Relaxed structures: P63/mmc InSe(0001) on R-3m NaInSe2(10-11)

8 cells of InSe(0001) on 4 of NaInSe2(10-11), with [11-20] along [1-210]; the film is strained by +0.3% and −1.1% in the plane and +0.4% along its normal. The learned potential PET-MAD placed the film on the substrate, for up to three pairs of terminations. DFT then relaxed up to 6 Å on each side of the interface, with the rest of the substrate held and the rest of the film rigid, and the same atoms of each slab alone.

The interface (76 In, 28 Na and 104 Se atoms), relaxed in r2SCAN+rVV10:
208
Lattice="-7.959 0 0 3.9795 -13.9848 0 0 0 61.44" pbc="T T F"
Na -4.022 -10.701 6.569
Na -6.011 -3.709 6.569
Se 2.021 -8.628 6.907
Se 0.031 -1.636 6.907
Se -1.997 -8.759 6.975
Se -3.987 -1.767 6.975
In -3.948 -7.368 8.13
In -0.01 -7.42 8.139
In -5.938 -0.376 8.13
In -2 -0.428 8.139
Se -3.998 -12.481 8.792
Se 0.018 -12.537 8.822
Se -5.988 -5.488 8.792
Se -1.971 -5.545 8.822
Na -1.949 -10.39 9.545
Na 1.949 -10.363 9.524
Na -3.938 -3.397 9.545
Na -0.041 -3.371 9.524
Se -4.002 -8.357 10.607
Se 0.02 -8.367 10.616
Se -5.992 -1.365 10.607
Se -1.969 -1.374 10.616
In -3.977 -13.567 11.401
In -0.003 -13.577 11.37
In -5.967 -6.574 11.401
In -1.993 -6.585 11.37
Se -1.99 -11.889 12.258
Se 1.99 -11.889 12.258
Se -3.98 -4.896 12.258
Se 0 -4.896 12.258
Na -3.98 -9.823 13.079
Na 0 -9.823 13.079
Na -5.969 -2.831 13.079
Na -1.99 -2.831 13.079
Se -1.99 -7.758 13.9
Se 1.99 -7.758 13.9
Se -3.979 -0.765 13.9
Se 0 -0.765 13.9
In -1.99 -13.037 14.779
In 1.99 -13.037 14.779
In -3.979 -6.044 14.779
In 0 -6.044 14.779
Se -3.98 -11.323 15.658
Se 0 -11.323 15.658
Se -5.969 -4.33 15.658
Se -1.99 -4.33 15.658
Na -1.99 -9.257 16.479
Na 1.99 -9.257 16.479
Na -3.979 -2.265 16.479
Na 0 -2.265 16.479
Se -3.98 -7.192 17.299
Se 0 -7.192 17.299
Se -5.969 -0.199 17.299
Se -1.99 -0.199 17.299
In -3.979 -12.47 18.178
In 0 -12.47 18.178
In -5.969 -5.478 18.178
In -1.99 -5.478 18.178
Se -1.99 -10.757 19.058
Se 1.99 -10.757 19.058
Se -3.98 -3.764 19.058
Se 0 -3.764 19.058
Na -3.979 -8.691 19.878
Na 0 -8.691 19.878
Na -5.969 -1.699 19.878
Na -1.99 -1.699 19.878
Se -3.979 -13.618 20.699
Se 0 -13.618 20.699
Se -5.969 -6.625 20.699
Se -1.99 -6.625 20.699
In -1.99 -11.904 21.578
In 1.99 -11.904 21.578
In -3.98 -4.912 21.578
In 0 -4.912 21.578
Se -3.979 -10.19 22.457
Se 0 -10.19 22.457
Se -5.969 -3.198 22.457
Se -1.99 -3.198 22.457
Na -1.99 -8.125 23.278
Na 1.99 -8.125 23.278
Na -3.98 -1.132 23.278
Na 0 -1.132 23.278
Se -1.99 -13.052 24.098
Se 1.99 -13.052 24.098
Se -3.979 -6.059 24.098
Se 0 -6.059 24.098
In -1.989 -4.372 24.949
In -3.978 -11.366 24.989
In -0.004 -11.364 24.952
In -5.964 -4.372 24.989
Se 1.969 -9.582 25.747
Se -0.007 -2.588 25.747
Se -1.978 -9.589 25.756
Se -3.954 -2.598 25.756
Na -4.024 -7.562 26.829
Na 0.036 -7.575 26.835
Na -5.998 -0.569 26.831
Na -1.943 -0.584 26.838
Se 0.029 -12.452 27.584
Se -3.984 -12.417 27.555
Se -1.983 -5.467 27.575
Se -5.993 -5.421 27.557
In -2.036 -10.579 28.226
In 1.987 -10.547 28.213
In -3.965 -3.597 28.222
In 0.039 -3.552 28.214
Se -0.052 -9.268 29.387
Se -4.006 -9.207 29.379
Se -1.964 -2.28 29.392
Se -5.91 -2.224 29.376
Na -1.969 -7.173 29.878
Na -3.946 -0.182 29.885
Se -0.976 -11.211 32.538
Se 3.004 -11.211 32.52
Se 1.064 -7.678 32.51
Se -4.9 -4.209 32.526
Se -0.916 -4.226 32.524
Se -6.935 -0.679 32.516
Se -2.91 -7.66 32.639
Se -2.967 -0.677 32.638
In -2.969 -12.37 33.833
In -4.948 -8.899 33.794
In -0.888 -8.885 33.812
In 1.076 -5.386 33.827
In -4.99 -1.901 33.816
In -0.922 -1.903 33.793
In 1.022 -12.32 33.865
In -2.916 -5.313 33.865
In -2.941 -12.363 36.611
In 1.04 -12.359 36.629
In -4.928 -8.87 36.597
In -0.941 -8.873 36.605
In -2.935 -5.367 36.629
In 1.045 -5.372 36.609
In -4.933 -1.88 36.606
In -0.948 -1.879 36.598
Se -0.948 -11.188 37.884
Se 3.032 -11.188 37.884
Se -2.938 -7.692 37.884
Se 1.042 -7.692 37.884
Se -4.927 -4.195 37.884
Se -0.948 -4.195 37.884
Se -6.917 -0.699 37.884
Se -2.937 -0.699 37.884
Se -2.936 -12.371 41.025
Se 1.043 -12.371 41.025
Se -4.926 -8.874 41.025
Se -0.946 -8.874 41.025
Se -2.936 -5.378 41.025
Se 1.043 -5.378 41.025
Se -4.926 -1.882 41.025
Se -0.947 -1.882 41.025
In -0.946 -11.193 42.303
In 3.033 -11.193 42.303
In -2.936 -7.697 42.303
In 1.044 -7.697 42.303
In -4.926 -4.201 42.303
In -0.946 -4.201 42.303
In -6.915 -0.705 42.303
In -2.936 -0.705 42.303
In -0.948 -11.2 45.096
In 3.032 -11.2 45.096
In -2.937 -7.703 45.096
In 1.042 -7.703 45.096
In -4.927 -4.207 45.096
In -0.947 -4.207 45.096
In -6.917 -0.711 45.096
In -2.937 -0.711 45.096
Se -2.937 -12.376 46.374
Se 1.043 -12.376 46.374
Se -4.926 -8.88 46.374
Se -0.947 -8.88 46.374
Se -2.937 -5.383 46.374
Se 1.043 -5.383 46.374
Se -4.926 -1.887 46.374
Se -0.947 -1.887 46.374
Se -0.948 -11.194 49.516
Se 3.031 -11.194 49.516
Se -2.938 -7.697 49.516
Se 1.042 -7.697 49.516
Se -4.928 -4.201 49.516
Se -0.948 -4.201 49.516
Se -6.917 -0.705 49.516
Se -2.938 -0.705 49.516
In -2.938 -12.371 50.792
In 1.041 -12.371 50.792
In -4.928 -8.875 50.792
In -0.948 -8.875 50.792
In -2.938 -5.379 50.792
In 1.042 -5.379 50.792
In -4.928 -1.883 50.792
In -0.948 -1.883 50.792
In -2.928 -12.364 53.587
In 1.052 -12.364 53.587
In -4.917 -8.868 53.587
In -0.938 -8.868 53.587
In -2.928 -5.372 53.587
In 1.052 -5.372 53.587
In -4.917 -1.876 53.587
In -0.938 -1.876 53.587
Se -0.938 -11.186 54.865
Se 3.042 -11.186 54.865
Se -2.928 -7.69 54.865
Se 1.052 -7.69 54.865
Se -4.917 -4.194 54.865
Se -0.938 -4.194 54.865
Se -6.907 -0.697 54.865
Se -2.928 -0.697 54.865

The strained slab of P63/mmc InSe(0001) alone (48 In and 48 Se atoms), relaxed in r2SCAN+rVV10:
96
Lattice="-7.959 0 0 3.9795 -13.9848 0 0 0 35.84" pbc="T T F"
Se -0.943 -11.186 6.755
Se 3.036 -11.183 6.755
Se -2.933 -7.688 6.755
Se 1.046 -7.688 6.754
Se -4.924 -4.192 6.754
Se -0.944 -4.192 6.754
Se -6.912 -0.695 6.756
Se -2.933 -0.695 6.755
In -2.934 -12.36 8.036
In 1.047 -12.361 8.035
In -4.924 -8.864 8.036
In -0.944 -8.866 8.035
In -2.935 -5.368 8.035
In 1.045 -5.368 8.035
In -4.923 -1.873 8.036
In -0.944 -1.873 8.036
In -2.939 -12.37 10.829
In 1.041 -12.37 10.829
In -4.928 -8.873 10.829
In -0.949 -8.873 10.829
In -2.939 -5.377 10.829
In 1.041 -5.376 10.829
In -4.928 -1.88 10.829
In -0.949 -1.881 10.829
Se -0.949 -11.191 12.105
Se 3.03 -11.191 12.105
Se -2.939 -7.695 12.105
Se 1.041 -7.695 12.105
Se -4.929 -4.199 12.105
Se -0.949 -4.199 12.105
Se -6.918 -0.702 12.105
Se -2.939 -0.702 12.105
Se -2.938 -12.374 15.246
Se 1.042 -12.374 15.246
Se -4.927 -8.878 15.246
Se -0.948 -8.878 15.246
Se -2.938 -5.382 15.246
Se 1.042 -5.382 15.246
Se -4.927 -1.885 15.246
Se -0.948 -1.885 15.246
In -0.948 -11.196 16.524
In 3.032 -11.196 16.524
In -2.937 -7.7 16.524
In 1.042 -7.7 16.524
In -4.927 -4.204 16.524
In -0.948 -4.204 16.524
In -6.917 -0.708 16.524
In -2.937 -0.708 16.524
In -0.949 -11.203 19.317
In 3.031 -11.203 19.317
In -2.939 -7.707 19.317
In 1.041 -7.707 19.317
In -4.928 -4.21 19.317
In -0.949 -4.21 19.317
In -6.918 -0.714 19.317
In -2.939 -0.714 19.317
Se -2.938 -12.379 20.595
Se 1.042 -12.379 20.595
Se -4.928 -8.883 20.595
Se -0.948 -8.883 20.595
Se -2.938 -5.387 20.595
Se 1.042 -5.387 20.595
Se -4.928 -1.89 20.595
Se -0.948 -1.89 20.595
Se -0.949 -11.197 23.737
Se 3.03 -11.197 23.737
Se -2.939 -7.701 23.737
Se 1.04 -7.701 23.737
Se -4.929 -4.205 23.737
Se -0.949 -4.205 23.737
Se -6.919 -0.708 23.737
Se -2.939 -0.708 23.737
In -2.939 -12.375 25.013
In 1.04 -12.375 25.013
In -4.929 -8.878 25.013
In -0.95 -8.878 25.013
In -2.939 -5.382 25.013
In 1.04 -5.382 25.013
In -4.929 -1.886 25.013
In -0.95 -1.886 25.013
In -2.929 -12.367 27.808
In 1.05 -12.367 27.808
In -4.919 -8.871 27.808
In -0.939 -8.871 27.808
In -2.929 -5.375 27.808
In 1.05 -5.375 27.808
In -4.919 -1.879 27.808
In -0.939 -1.879 27.808
Se -0.939 -11.189 29.086
Se 3.04 -11.189 29.086
Se -2.929 -7.693 29.086
Se 1.05 -7.693 29.086
Se -4.919 -4.197 29.086
Se -0.939 -4.197 29.086
Se -6.909 -0.701 29.086
Se -2.929 -0.701 29.086
